Relaxed structures from a DFT study of these cases:
- HfI4 adsorbed on a full inhibitor layer of butanethiol (bound by BuSH → C4H9S* + ½ H2; 5.7 per nm²) on bare Ru(0001)
- the reaction [C4H9S]* + HfI4 → I* + [C4H9S]HfI3 at a full inhibitor layer of butanethiol (bound by BuSH → C4H9S* + ½ H2; 5.7 per nm²) on bare Ru(0001)
- HfI4 adsorbed on a full inhibitor layer of butanethiol (bound by BuSH → C4H9S* + ½ H2; 5.7 per nm²), less one molecule per cell, on bare Ru(0001)
- the reaction [C4H9S]* + HfI4 → I* + [C4H9S]HfI3 at a full inhibitor layer of butanethiol (bound by BuSH → C4H9S* + ½ H2; 5.7 per nm²), less one molecule per cell, on bare Ru(0001)
- the reaction HfI4 → HfI3* + I* at a full inhibitor layer of butanethiol (bound by BuSH → C4H9S* + ½ H2; 5.7 per nm²), less one molecule per cell, on bare Ru(0001)

They can include metastable forms and reference structures, such as a clean host or a free molecule. Learned potentials proposed many of the starting structures, and made any amorphous part.

A slab (C36H81HfI4Ru100S9), relaxed in r2SCAN+rVV10 with the first 50 atoms held:
231
Lattice="13.485 0 0 -6.7425 11.6784 0 0 0 32.5" pbc="T T F"
Ru 0 1.557 6
Ru 2.697 1.557 6
Ru 5.394 1.557 6
Ru 8.091 1.557 6
Ru 10.788 1.557 6
Ru -1.349 3.893 6
Ru 1.348 3.893 6
Ru 4.045 3.893 6
Ru 6.742 3.893 6
Ru 9.439 3.893 6
Ru -2.697 6.229 6
Ru 0 6.229 6
Ru 2.697 6.229 6
Ru 5.394 6.229 6
Ru 8.091 6.229 6
Ru -4.046 8.564 6
Ru -1.349 8.564 6
Ru 1.348 8.564 6
Ru 4.045 8.564 6
Ru 6.742 8.564 6
Ru -5.394 10.9 6
Ru -2.697 10.9 6
Ru 0 10.9 6
Ru 2.697 10.9 6
Ru 5.394 10.9 6
Ru 1.348 0.779 8.126
Ru 4.045 0.779 8.126
Ru 6.742 0.779 8.126
Ru 9.439 0.779 8.126
Ru 12.136 0.779 8.126
Ru 0 3.114 8.126
Ru 2.697 3.114 8.126
Ru 5.394 3.114 8.126
Ru 8.091 3.114 8.126
Ru 10.788 3.114 8.126
Ru -1.349 5.45 8.126
Ru 1.348 5.45 8.126
Ru 4.045 5.45 8.126
Ru 6.742 5.45 8.126
Ru 9.439 5.45 8.126
Ru -2.697 7.786 8.126
Ru 0 7.786 8.126
Ru 2.697 7.786 8.126
Ru 5.394 7.786 8.126
Ru 8.091 7.786 8.126
Ru -4.046 10.121 8.126
Ru -1.349 10.121 8.126
Ru 1.348 10.121 8.126
Ru 4.045 10.121 8.126
Ru 6.742 10.121 8.126
Ru 5.39 1.55 10.232
Ru 2.702 1.554 10.234
Ru 8.081 1.552 10.238
Ru 10.781 1.558 10.236
Ru -1.342 3.898 10.231
Ru 1.343 3.892 10.248
Ru 4.05 3.892 10.246
Ru 6.738 3.901 10.244
Ru 9.44 3.886 10.239
Ru -0.004 6.233 10.243
Ru 2.696 6.232 10.249
Ru 8.083 6.233 10.245
Ru -4.048 8.562 10.24
Ru -1.346 8.562 10.246
Ru 4.055 8.567 10.223
Ru -2.704 10.895 10.242
Ru 0.01 1.557 10.264
Ru -2.691 6.222 10.266
Ru 5.398 6.234 10.258
Ru 1.356 8.571 10.251
Ru 6.737 8.575 10.264
Ru -5.393 10.9 10.258
Ru 0.003 10.9 10.254
Ru 2.719 10.892 10.266
Ru 5.379 10.877 10.284
Ru 1.372 0.764 12.32
Ru 4.041 0.774 12.303
Ru 6.757 0.783 12.313
Ru 9.438 0.788 12.293
Ru 12.144 0.788 12.288
Ru 0 3.101 12.321
Ru 2.661 3.112 12.315
Ru 5.398 3.106 12.289
Ru 8.109 3.115 12.28
Ru 10.79 3.123 12.286
Ru 4.048 5.436 12.319
Ru 9.421 5.436 12.281
Ru -1.331 5.47 12.34
Ru 1.389 5.459 12.317
Ru 6.746 5.459 12.306
Ru -2.651 7.753 12.323
Ru 0.005 7.761 12.278
Ru 2.662 7.776 12.308
Ru 5.434 7.765 12.326
Ru 8.093 7.78 12.314
Ru -4.023 10.106 12.329
Ru -1.315 10.086 12.312
Ru 1.303 10.106 12.329
Ru 6.768 10.164 12.361
Ru 4.039 10.17 12.575
S 5.347 1.594 14.013
S -1.401 3.872 14.025
S 4.04 8.342 14
S -4.022 8.488 14.024
S 2.652 4.635 14.103
S 10.554 0.176 14.174
S -0.009 9.979 14.279
S -5.768 11.351 14.323
I 8.036 4.627 14.579
H -0.635 7.769 15.138
H 1.119 8.018 15.118
H 0.727 1.817 15.332
C 0.162 8.483 15.371
H 12.691 0.918 15.46
C 0.288 0.847 15.584
H 6.099 7.369 15.607
H 2.445 10.484 15.591
H 8.741 0.508 15.679
C -4.637 8.377 15.745
H 7.909 8.928 15.695
C 2.843 11.493 15.709
H 3.852 1.83 15.802
C 4.945 1.834 15.79
C -1.739 3.716 15.835
H 0.981 4.38 15.796
C 1.952 4.881 15.804
C 4.095 8.046 15.818
H 10.858 3.083 15.912
H 1.772 5.955 15.88
H 3.577 7.089 15.928
H 8.629 7.316 15.906
H 5.3 2.837 16.04
H -0.887 3.169 16.243
H -1.192 5.769 16.175
H -2.913 5.455 16.296
C 5.517 7.954 16.328
H 3.505 8.827 16.3
H 5.955 8.958 16.348
H -1.484 11.465 16.363
C -1.927 5.043 16.541
H -3.475 9.979 16.574
C 5.521 0.788 16.719
H 6.615 0.843 16.701
H 3.909 4.631 16.653
C -3.736 8.942 16.818
C 0.126 8.934 16.829
H 2.835 3.274 16.918
C 2.872 4.367 16.897
H -2.802 8.372 16.858
H 0.662 9.884 16.931
H 4.586 11.052 16.898
H 1.765 0.201 17.003
C 0.686 0.399 16.979
H 10.767 1.034 17.011
C 3.682 11.672 16.955
H -0.907 9.146 17.125
H 6.94 11.122 17.211
H 1.799 7.785 17.486
H 0.285 6.928 17.608
H 5.167 6.301 17.655
C 5.599 7.307 17.709
H 0.802 2.382 17.809
C 0.748 7.908 17.767
H 6.655 7.169 17.965
C 5.005 0.997 18.142
C 0.337 1.42 18.06
H -0.744 1.596 18.065
C -1.775 4.867 18.052
H -5.418 9.389 18.078
H 8.668 0.154 18.177
H 3.926 0.796 18.155
C -4.456 8.87 18.164
H 2.692 10.258 18.232
C 2.9 11.333 18.218
I 8.001 3.445 18.265
H -0.723 4.658 18.28
C 2.532 4.913 18.281
H 2.667 5.999 18.282
H 5.118 2.05 18.421
H 11.152 3.981 18.377
H -1.803 6.996 18.429
H 8.787 7.825 18.38
H 1.472 4.74 18.499
H 3.841 8.221 18.617
H -3.338 6.192 18.735
C -2.254 6.084 18.823
C 4.912 8.111 18.805
H 5.34 9.116 18.87
H -1.031 10.754 18.862
C 5.718 0.124 19.164
H 4.455 4.445 19.17
C 0.659 8.285 19.24
H -3.455 10.514 19.153
H 6.761 0.432 19.273
C -3.668 9.457 19.322
C 0.79 0.982 19.446
H 3.223 3.215 19.445
C 3.391 4.293 19.374
H 1.136 9.248 19.433
C 10.374 0.066 19.486
H 1.876 0.869 19.487
H 10.539 1.146 19.504
H -2.714 8.943 19.456
H -0.38 8.366 19.567
H 4.609 11.26 19.554
H 0.352 0.016 19.714
H 5.031 7.635 19.78
H -2.012 6.019 19.886
H 1.145 7.535 19.869
H 5.251 0.194 20.149
H 0.499 1.705 20.211
H -4.225 9.373 20.257
H 3.176 4.73 20.351
H 3.066 11.481 20.383
Hf 8.056 4.15 20.845
S 7.681 6.478 20.84
I 10.477 3.536 21.885
I 6.059 2.926 22.173
H -3.368 6.872 22.386
C 8.034 6.457 22.652
H -4.347 8.29 22.715
H 8.144 5.419 23.018
C 9.287 7.243 22.995
H 7.144 6.844 23.151
H -1.726 7.539 24.231
C -3.84 7.135 24.473
H -2.691 8.973 24.581
H 9.778 6.079 24.73
C -2.574 7.911 24.81
H 8.81 7.5 25.081
H -2.322 7.822 25.867

A slab (C32H72IRu100S8), relaxed in r2SCAN+rVV10 with the first 50 atoms held:
213
Lattice="13.485 0 0 -6.7425 11.6784 0 0 0 32.5" pbc="T T F"
Ru 0 1.557 6
Ru 2.697 1.557 6
Ru 5.394 1.557 6
Ru 8.091 1.557 6
Ru 10.788 1.557 6
Ru -1.349 3.893 6
Ru 1.348 3.893 6
Ru 4.045 3.893 6
Ru 6.742 3.893 6
Ru 9.439 3.893 6
Ru -2.697 6.229 6
Ru 0 6.229 6
Ru 2.697 6.229 6
Ru 5.394 6.229 6
Ru 8.091 6.229 6
Ru -4.046 8.564 6
Ru -1.349 8.564 6
Ru 1.348 8.564 6
Ru 4.045 8.564 6
Ru 6.742 8.564 6
Ru -5.394 10.9 6
Ru -2.697 10.9 6
Ru 0 10.9 6
Ru 2.697 10.9 6
Ru 5.394 10.9 6
Ru 1.348 0.779 8.126
Ru 4.045 0.779 8.126
Ru 6.742 0.779 8.126
Ru 9.439 0.779 8.126
Ru 12.136 0.779 8.126
Ru 0 3.114 8.126
Ru 2.697 3.114 8.126
Ru 5.394 3.114 8.126
Ru 8.091 3.114 8.126
Ru 10.788 3.114 8.126
Ru -1.349 5.45 8.126
Ru 1.348 5.45 8.126
Ru 4.045 5.45 8.126
Ru 6.742 5.45 8.126
Ru 9.439 5.45 8.126
Ru -2.697 7.786 8.126
Ru 0 7.786 8.126
Ru 2.697 7.786 8.126
Ru 5.394 7.786 8.126
Ru 8.091 7.786 8.126
Ru -4.046 10.121 8.126
Ru -1.349 10.121 8.126
Ru 1.348 10.121 8.126
Ru 4.045 10.121 8.126
Ru 6.742 10.121 8.126
Ru 5.392 1.548 10.234
Ru 2.699 1.553 10.224
Ru 8.082 1.554 10.24
Ru 10.779 1.558 10.234
Ru -1.342 3.898 10.231
Ru 1.344 3.892 10.245
Ru 4.052 3.888 10.248
Ru 9.44 3.887 10.241
Ru -0.005 6.233 10.242
Ru 2.696 6.231 10.246
Ru 8.084 6.233 10.249
Ru -4.049 8.561 10.239
Ru -1.346 8.562 10.243
Ru 1.353 8.571 10.249
Ru 4.055 8.568 10.224
Ru -2.704 10.896 10.238
Ru 0.01 1.557 10.263
Ru 6.74 3.9 10.254
Ru -2.692 6.221 10.267
Ru 5.402 6.235 10.258
Ru 6.735 8.574 10.267
Ru -5.394 10.899 10.257
Ru 0.005 10.902 10.254
Ru 2.718 10.893 10.269
Ru 5.38 10.877 10.284
Ru 1.377 0.764 12.318
Ru 4.049 0.78 12.291
Ru 6.749 0.781 12.32
Ru 9.444 0.792 12.295
Ru 12.139 0.792 12.29
Ru 0.002 3.099 12.322
Ru 2.661 3.108 12.306
Ru 5.399 3.119 12.301
Ru 8.112 3.115 12.286
Ru 10.801 3.128 12.286
Ru 4.05 5.437 12.312
Ru 9.422 5.435 12.288
Ru -1.333 5.471 12.339
Ru 1.388 5.456 12.311
Ru 6.748 5.462 12.311
Ru -2.651 7.755 12.32
Ru 0.002 7.76 12.275
Ru 2.654 7.774 12.304
Ru 5.429 7.766 12.329
Ru 8.093 7.781 12.317
Ru -4.018 10.105 12.328
Ru -1.313 10.094 12.31
Ru 1.301 10.104 12.333
Ru 6.772 10.163 12.361
Ru 4.033 10.166 12.578
S 5.346 1.55 14.028
S -1.391 3.875 14.046
S 4.019 8.343 13.994
S -4.013 8.478 14.027
S 2.667 4.625 14.074
S 10.595 0.185 14.164
S -0.023 9.975 14.286
S -5.724 11.31 14.303
I 8.027 4.629 14.61
H 0.69 7.711 14.918
H -1.025 7.997 15.259
C -0.025 8.435 15.326
H 0.742 1.753 15.367
H 12.734 0.804 15.482
H 6.069 7.348 15.549
C 0.333 0.764 15.596
H 10.501 3.124 15.65
H 2.254 10.799 15.602
C 9.59 0.031 15.714
H 8.901 0.878 15.665
C 4.817 1.042 15.713
H -1.903 11.628 15.676
H 3.775 1.368 15.791
C -1.978 3.534 15.768
H 1.052 4.284 15.79
C 2.002 4.827 15.777
C 4.109 8.123 15.82
C -4.518 8.374 15.791
H 8.044 8.954 15.816
H 1.781 5.893 15.867
H 3.559 7.195 16.003
H 8.729 7.318 15.955
H -1.319 2.75 16.142
H -2.531 5.561 16.233
H 6.029 8.994 16.155
C 5.555 8.011 16.256
H 3.567 8.954 16.276
H 6.732 1.325 16.637
H 3.967 4.736 16.646
H -3.248 9.93 16.551
C -1.972 4.734 16.689
C 0.333 8.842 16.747
C 5.685 1.588 16.827
H 5.632 2.683 16.844
H 3.035 3.26 16.82
H -0.946 5.088 16.834
H -2.601 8.308 16.767
C -3.521 8.898 16.802
H 1.371 9.192 16.769
C 2.959 4.353 16.854
H 1.828 0.031 16.952
C 10.425 0.066 16.977
C 0.76 0.285 16.972
H 11.054 0.962 16.971
H -0.28 9.706 17.04
H 4.368 10.889 17.015
H 6.973 11.033 17.217
H 0.68 6.831 17.426
C 5.715 7.48 17.678
H 1.062 2.234 17.818
H 5.168 6.534 17.768
H 6.77 7.238 17.84
H -0.898 7.452 17.825
C 0.158 7.728 17.769
H 9.83 4.122 17.872
C 10.891 4.348 18.032
H 8.86 0.951 18.13
C 0.519 1.315 18.07
H -0.542 1.586 18.097
H -1.393 11.598 18.128
C 9.544 0.101 18.223
C 5.239 1.009 18.167
C 2.511 4.806 18.242
C -4.124 8.838 18.206
H -5.033 9.45 18.231
H 4.166 1.199 18.296
H 2.54 5.901 18.285
H 2.17 10.884 18.256
H 11.353 3.418 18.385
H 1.461 4.526 18.396
H -4.449 7.811 18.408
H 4.191 8.719 18.621
C 5.246 8.456 18.748
H 5.821 9.385 18.697
H -2.862 6.371 18.76
C -2.442 5.422 19.099
C 0.67 8.124 19.147
H 1.745 8.329 19.12
H -2.87 10.335 19.146
H 4.413 4.533 19.238
H 7.063 1.287 19.306
H 3.343 3.136 19.346
H -1.388 5.594 19.333
H -2.255 8.689 19.298
C -3.165 9.295 19.296
H 2.012 0.54 19.44
C 0.953 0.815 19.442
C 6.007 1.557 19.361
H 5.945 2.646 19.402
C 3.37 4.228 19.356
C 10.343 0.226 19.512
H 10.939 1.143 19.515
H 0.174 9.03 19.505
H 4.287 11.064 19.634
H -6.358 11.604 19.729
H 5.365 8.044 19.752
H 0.502 7.336 19.885
H -2.949 5.143 20.025
H 0.804 1.57 20.216
H 5.612 1.166 20.301
H 3.032 4.561 20.339
H -3.619 9.216 20.285
H 9.69 0.253 20.386

A slab (C32H72HfI4Ru100S8), relaxed in r2SCAN+rVV10 with the first 50 atoms held:
217
Lattice="13.485 0 0 -6.7425 11.6784 0 0 0 32.5" pbc="T T F"
Ru 0 1.557 6
Ru 2.697 1.557 6
Ru 5.394 1.557 6
Ru 8.091 1.557 6
Ru 10.788 1.557 6
Ru -1.349 3.893 6
Ru 1.348 3.893 6
Ru 4.045 3.893 6
Ru 6.742 3.893 6
Ru 9.439 3.893 6
Ru -2.697 6.229 6
Ru 0 6.229 6
Ru 2.697 6.229 6
Ru 5.394 6.229 6
Ru 8.091 6.229 6
Ru -4.046 8.564 6
Ru -1.349 8.564 6
Ru 1.348 8.564 6
Ru 4.045 8.564 6
Ru 6.742 8.564 6
Ru -5.394 10.9 6
Ru -2.697 10.9 6
Ru 0 10.9 6
Ru 2.697 10.9 6
Ru 5.394 10.9 6
Ru 1.348 0.779 8.126
Ru 4.045 0.779 8.126
Ru 6.742 0.779 8.126
Ru 9.439 0.779 8.126
Ru 12.136 0.779 8.126
Ru 0 3.114 8.126
Ru 2.697 3.114 8.126
Ru 5.394 3.114 8.126
Ru 8.091 3.114 8.126
Ru 10.788 3.114 8.126
Ru -1.349 5.45 8.126
Ru 1.348 5.45 8.126
Ru 4.045 5.45 8.126
Ru 6.742 5.45 8.126
Ru 9.439 5.45 8.126
Ru -2.697 7.786 8.126
Ru 0 7.786 8.126
Ru 2.697 7.786 8.126
Ru 5.394 7.786 8.126
Ru 8.091 7.786 8.126
Ru -4.046 10.121 8.126
Ru -1.349 10.121 8.126
Ru 1.348 10.121 8.126
Ru 4.045 10.121 8.126
Ru 6.742 10.121 8.126
Ru 5.387 1.557 10.239
Ru 8.093 1.552 10.245
Ru 10.789 1.557 10.232
Ru -1.358 3.89 10.242
Ru 6.738 3.898 10.246
Ru -2.704 6.24 10.217
Ru -0.005 6.227 10.232
Ru 5.401 6.232 10.245
Ru -4.044 8.573 10.232
Ru 4.052 8.562 10.233
Ru 0.005 10.906 10.249
Ru 2.703 10.905 10.234
Ru 0.01 1.546 10.257
Ru 2.684 1.559 10.262
Ru 1.359 3.885 10.254
Ru 4.042 3.89 10.256
Ru 9.444 3.892 10.253
Ru 2.699 6.231 10.264
Ru 8.094 6.23 10.252
Ru -1.354 8.554 10.253
Ru 1.354 8.557 10.255
Ru 6.742 8.566 10.258
Ru -5.388 10.909 10.256
Ru -2.705 10.902 10.253
Ru 5.395 10.9 10.265
Ru 1.351 0.772 12.312
Ru 4.023 0.768 12.328
Ru 6.786 0.777 12.316
Ru 9.451 0.762 12.311
Ru 0.009 3.121 12.317
Ru 5.411 3.102 12.317
Ru 10.789 3.102 12.319
Ru 8.082 3.157 12.313
Ru 4.044 5.418 12.324
Ru 9.43 5.424 12.315
Ru -1.351 5.453 12.286
Ru 1.326 5.473 12.308
Ru 6.743 5.464 12.28
Ru -2.701 7.761 12.316
Ru 0.004 7.8 12.328
Ru 2.699 7.768 12.328
Ru 5.431 7.762 12.337
Ru 8.061 7.775 12.322
Ru -1.342 10.115 12.31
Ru 1.337 10.129 12.319
Ru 4.047 10.12 12.316
Ru -4.052 10.161 12.342
Ru 6.756 10.158 12.292
Ru 12.189 0.745 12.351
Ru 2.697 3.138 12.366
S 5.394 1.501 14.019
S 10.772 1.522 14.045
S -4.045 8.574 14.004
S 4.084 8.562 14.003
S -0.154 4.65 14.056
S 0.033 9.321 14.072
S 3.59 4.273 14.31
S 8.662 4.378 14.27
H 7.434 6.367 14.958
H 6.499 4.896 15.289
C 7.494 5.345 15.345
H 2.399 6.172 15.263
H -2.046 4.312 15.426
H 5.597 10.455 15.407
H 8.944 1.262 15.527
H -3.633 10.917 15.528
C 2.642 5.168 15.62
C 10.017 1.153 15.699
C -1.023 4.603 15.671
C 4.898 1.451 15.79
H 3.877 1.844 15.796
H 1.711 4.62 15.77
H -1.548 6.663 15.839
C -3.743 8.814 15.809
C 4.3 8.794 15.811
H 10.246 0.096 15.863
H -2.678 8.6 15.924
C 0.357 9.151 15.884
H 4.866 0.39 16.046
H 1.168 8.422 15.967
H 6.427 9.014 15.966
C 5.532 9.627 16.125
H -0.022 11.234 16.116
H -0.549 3.805 16.246
H 4.345 7.792 16.243
H 3.384 9.286 16.153
H -5.142 10.399 16.243
H 1.665 10.813 16.184
H -4.313 8.04 16.329
H -0.547 8.709 16.309
C -4.061 10.227 16.263
H 5.774 3.291 16.422
C -0.967 5.924 16.404
H 0.065 6.29 16.436
C 0.675 10.493 16.515
H 6.849 1.91 16.58
H 10.268 3.077 16.573
C 5.809 2.236 16.708
C 8.079 5.314 16.749
H 9.138 5.596 16.685
H 4.432 5.652 16.712
C 10.501 2.039 16.823
H 11.589 1.965 16.924
C 3.46 5.179 16.898
H 8.06 4.288 17.134
H 3.678 4.148 17.196
H 7.416 7.27 17.317
C 5.486 10.182 17.549
H 4.634 10.867 17.624
C 7.379 6.252 17.721
H -2.445 10.185 17.678
C -3.495 10.504 17.658
H 6.373 10.8 17.718
I 1.13 2.031 17.827
H -2.525 5.395 17.792
C -1.498 5.772 17.827
H 6.315 5.999 17.78
H 2.591 6.942 17.753
H -3.48 11.583 17.831
H 8.75 1.647 18.002
C 2.744 5.895 18.037
C 0.601 10.49 18.043
C 9.834 1.695 18.152
C 5.383 2.079 18.167
H 1.743 5.464 18.165
H -2.044 7.847 18.159
H 4.314 2.306 18.255
H -0.915 4.998 18.34
H 1.591 8.595 18.439
H 2.67 9.988 18.438
H -0.391 10.148 18.358
H 0.69 11.524 18.391
H 10.14 0.696 18.481
H 5.488 1.032 18.47
H 4.516 8.466 18.472
C -1.446 7.062 18.631
H 6.269 8.487 18.649
H -4.357 8.751 18.624
C 5.379 9.116 18.631
H -0.42 7.43 18.714
C 1.671 9.647 18.719
H 6.014 4.032 18.838
C -4.263 9.827 18.784
H -5.274 10.237 18.862
H 7.241 2.783 19.045
H 9.763 3.702 18.966
C 6.169 2.984 19.103
C 8.002 6.218 19.11
H 9.067 6.464 19.065
C 10.158 2.719 19.232
H 4.518 6.214 19.25
H 11.239 2.827 19.354
C 3.505 5.817 19.354
H 7.915 5.224 19.554
H -1.83 6.919 19.643
H 5.271 9.564 19.619
H 3.593 4.779 19.691
H -3.772 9.975 19.749
H 7.526 6.928 19.789
H 1.595 9.703 19.806
H 5.86 2.855 20.142
H 3.004 6.38 20.143
H 9.742 2.436 20.201
Hf 0.964 2.045 20.501
I 12.599 0.316 21.343
I 0.292 4.494 21.33
I 3.334 1.334 21.5

A slab (C32H72HfI4Ru100S8), relaxed in r2SCAN+rVV10 with the first 50 atoms held:
217
Lattice="13.485 0 0 -6.7425 11.6784 0 0 0 32.5" pbc="T T F"
Ru 0 1.557 6
Ru 2.697 1.557 6
Ru 5.394 1.557 6
Ru 8.091 1.557 6
Ru 10.788 1.557 6
Ru -1.349 3.893 6
Ru 1.348 3.893 6
Ru 4.045 3.893 6
Ru 6.742 3.893 6
Ru 9.439 3.893 6
Ru -2.697 6.229 6
Ru 0 6.229 6
Ru 2.697 6.229 6
Ru 5.394 6.229 6
Ru 8.091 6.229 6
Ru -4.046 8.564 6
Ru -1.349 8.564 6
Ru 1.348 8.564 6
Ru 4.045 8.564 6
Ru 6.742 8.564 6
Ru -5.394 10.9 6
Ru -2.697 10.9 6
Ru 0 10.9 6
Ru 2.697 10.9 6
Ru 5.394 10.9 6
Ru 1.348 0.779 8.126
Ru 4.045 0.779 8.126
Ru 6.742 0.779 8.126
Ru 9.439 0.779 8.126
Ru 12.136 0.779 8.126
Ru 0 3.114 8.126
Ru 2.697 3.114 8.126
Ru 5.394 3.114 8.126
Ru 8.091 3.114 8.126
Ru 10.788 3.114 8.126
Ru -1.349 5.45 8.126
Ru 1.348 5.45 8.126
Ru 4.045 5.45 8.126
Ru 6.742 5.45 8.126
Ru 9.439 5.45 8.126
Ru -2.697 7.786 8.126
Ru 0 7.786 8.126
Ru 2.697 7.786 8.126
Ru 5.394 7.786 8.126
Ru 8.091 7.786 8.126
Ru -4.046 10.121 8.126
Ru -1.349 10.121 8.126
Ru 1.348 10.121 8.126
Ru 4.045 10.121 8.126
Ru 6.742 10.121 8.126
Ru 5.389 1.557 10.233
Ru 8.095 1.553 10.246
Ru 10.789 1.556 10.232
Ru -1.357 3.89 10.247
Ru -2.7 6.243 10.218
Ru -0.002 6.231 10.236
Ru 5.401 6.233 10.248
Ru -4.041 8.572 10.232
Ru 4.051 8.558 10.233
Ru -2.708 10.906 10.242
Ru -0.001 10.905 10.244
Ru 0.011 1.548 10.252
Ru 2.683 1.563 10.259
Ru 1.358 3.89 10.257
Ru 4.041 3.89 10.26
Ru 6.737 3.896 10.25
Ru 9.445 3.892 10.256
Ru 2.7 6.234 10.267
Ru 8.094 6.23 10.252
Ru -1.349 8.555 10.257
Ru 1.349 8.552 10.259
Ru 6.742 8.566 10.255
Ru -5.387 10.911 10.256
Ru 2.704 10.903 10.256
Ru 5.394 10.901 10.26
Ru 12.184 0.75 12.342
Ru 1.349 0.772 12.313
Ru 4.02 0.761 12.32
Ru 6.79 0.756 12.312
Ru 9.427 0.752 12.333
Ru 0.009 3.125 12.323
Ru 5.412 3.106 12.316
Ru 10.8 3.11 12.321
Ru 8.082 3.157 12.312
Ru 4.046 5.417 12.332
Ru 9.43 5.429 12.316
Ru -1.351 5.456 12.288
Ru 1.326 5.484 12.316
Ru 6.746 5.462 12.283
Ru -2.702 7.763 12.317
Ru 2.691 7.774 12.332
Ru 5.434 7.762 12.335
Ru 8.059 7.775 12.321
Ru -1.319 10.116 12.301
Ru 1.336 10.138 12.272
Ru 4.059 10.122 12.325
Ru -4.05 10.164 12.344
Ru 6.757 10.166 12.291
Ru 2.697 3.136 12.365
Ru 0.017 7.822 12.355
S 5.404 1.466 13.993
S 10.801 1.485 14.021
S 4.084 8.542 14.003
S -4.057 8.565 14.003
S -0.147 4.671 14.065
S 3.611 4.234 14.314
S 8.665 4.374 14.264
S -0.47 9.14 14.265
H 1.797 9.928 14.871
H 7.429 6.315 15.067
H 0.544 11.139 15.154
H 6.504 4.82 15.317
H 2.426 6.101 15.34
C 0.788 10.079 15.27
C 7.496 5.273 15.398
H -2.061 4.532 15.455
H 5.735 10.159 15.547
C -1.009 4.704 15.694
C 2.66 5.08 15.654
H -3.728 10.805 15.681
C 10.948 1.01 15.802
C 4.996 1.196 15.76
H 1.723 4.533 15.768
C 4.298 8.585 15.828
C -3.767 8.68 15.82
H 3.804 11.672 15.843
H 5.044 0.111 15.895
H 3.955 1.519 15.86
H -1.259 6.825 15.878
H -2.697 8.481 15.927
H 12.024 0.97 15.994
H 6.42 8.649 16.11
H 4.293 7.543 16.152
H 3.4 9.073 16.215
C 5.564 9.322 16.236
H -0.619 3.852 16.258
H -4.333 7.862 16.271
C -0.8 6.006 16.44
C -4.12 10.05 16.37
H -5.207 10.185 16.38
H 6.957 1.669 16.49
H 9.173 1.976 16.542
H 5.824 3.01 16.535
H 0.269 6.236 16.498
H 10.602 2.978 16.562
C 5.915 1.932 16.706
C 0.677 9.63 16.717
C 10.248 1.962 16.751
C 8.081 5.16 16.799
H 9.143 5.436 16.758
H 4.441 5.502 16.789
H 1.018 8.591 16.811
C 3.466 5.023 16.939
H -0.381 9.625 17.004
H 8.056 4.114 17.122
H 3.682 3.974 17.18
H 2.507 10.541 17.397
H 7.417 7.082 17.474
H 1.098 11.56 17.553
I 1.127 1.927 17.713
C 5.477 9.846 17.671
H -2.456 10.094 17.728
C 1.448 10.529 17.675
H 4.731 10.646 17.708
H -2.453 5.717 17.788
C -1.376 5.908 17.849
C 7.377 6.042 17.82
C -3.54 10.258 17.77
H 6.314 5.78 17.857
H 2.577 6.732 17.906
H 6.429 10.32 17.934
C 2.748 5.669 18.12
H -3.671 11.306 18.056
C 5.573 1.603 18.156
C 10.514 1.603 18.216
H 1.753 5.219 18.229
H -1.53 8.037 18.232
H 5.622 0.517 18.304
H 11.551 1.268 18.317
H 4.531 1.884 18.35
H -0.941 5.031 18.345
H 9.897 0.749 18.51
H 4.138 8.346 18.495
H -3.997 8.302 18.602
C -1.114 7.141 18.699
H 5.846 7.975 18.713
C 5.117 8.785 18.703
H -0.041 7.304 18.828
C -4.151 9.357 18.834
H -5.23 9.521 18.916
H 7.53 1.994 18.982
H 9.285 3.206 19.017
H 6.441 3.386 19.009
H 11.002 3.568 18.979
C 6.494 2.302 19.139
C 1.308 10.103 19.129
C 10.276 2.773 19.16
C 7.982 5.944 19.214
H 9.057 6.144 19.19
H 4.526 5.947 19.335
H 1.696 9.091 19.281
C 3.528 5.511 19.419
H 0.259 10.103 19.438
H 7.849 4.947 19.637
H 3.653 4.452 19.669
H -1.56 7.044 19.691
H 5.075 9.209 19.707
H -3.711 9.544 19.815
H 1.855 10.771 19.798
H 7.528 6.661 19.902
H 6.233 2.077 20.174
H 10.363 2.472 20.206
H 3.022 5.991 20.258
Hf 0.978 1.895 20.394
I 12.696 0.074 21.219
I 0.221 4.294 21.286
I 3.361 1.229 21.394
